Relaxed surfaces of W2In (P-3m1)

Miller indices refer to the conventional cell with roughly a = 4.6 Å, c = 2.8 Å. A slab's termination, or an adsorbate's site, needn't be the most stable one. Unless it was free, the lattice is the bulk crystal's, which may come from another functional.

A (01-11) slab (4 In and 8 W atoms), relaxed in RPBE:
12
Lattice="4.6539 0 0 -2.327 4.9341 0 0 0 21.9286" pbc="T T F"
In 0 1.761 6.784
W 2.327 0.102 7.631
W 2.327 3.493 7.752
W 2.327 1.544 9.724
In 0 3.176 9.721
W 0 0.046 9.833
W 2.327 3.229 12.096
In 2.327 0.099 12.207
W 0 1.731 12.205
W 2.327 4.716 14.177
W 0 3.173 14.297
In 2.327 1.514 15.144

A (01-11) slab with N added as an adsorbate (8 In, 1 N and 16 W atoms), relaxed in RPBE with the first 12 atoms held:
25
Lattice="2.327 4.9341 0 -6.9809 4.9341 0 0 0 21.9286" pbc="T T F"
In 0 1.761 5.534
In -2.327 6.695 5.534
W -4.654 5.036 6.381
W 0 5.036 6.381
W -2.327 3.493 6.502
W -4.654 8.427 6.502
In 0 3.176 8.471
W -4.654 6.478 8.474
W 0 6.478 8.474
In -2.327 8.11 8.471
W 0 0.046 8.583
W -2.327 4.98 8.583
W -4.684 8.144 10.83
W -0.002 1.705 10.885
W -2.327 3.215 10.853
In -4.669 5.032 10.947
In -0.009 5.02 10.985
W -2.348 6.667 10.983
W -2.326 4.64 12.948
W -2.381 8.162 13.04
W -4.672 9.754 13.028
W 0.009 3.043 13.11
In -4.441 6.419 14.031
In -0.239 6.5 13.973
N 0.022 1.494 14.243

A (01-11) slab with N added as an adsorbate (8 In, 1 N and 16 W atoms), relaxed in RPBE with the first 12 atoms held:
25
Lattice="2.327 4.9341 0 -6.9809 4.9341 0 0 0 21.9286" pbc="T T F"
In 0 1.761 5.534
In -2.327 6.695 5.534
W -4.654 5.036 6.381
W 0 5.036 6.381
W -2.327 3.493 6.502
W -4.654 8.427 6.502
In 0 3.176 8.471
W -4.654 6.478 8.474
W 0 6.478 8.474
In -2.327 8.11 8.471
W 0 0.046 8.583
W -2.327 4.98 8.583
W -2.349 3.233 10.826
W -0.018 1.691 10.853
W -2.335 6.602 10.915
W -4.663 8.168 10.925
In -0.008 5.017 10.985
In -4.671 5.026 11.071
W -2.271 4.758 12.908
W 0.204 2.994 13
W -2.697 7.885 13.044
W -0.118 0.323 13.08
N -4.72 8.167 13.101
In -2.456 1.821 13.816
In -4.599 5.783 14.271
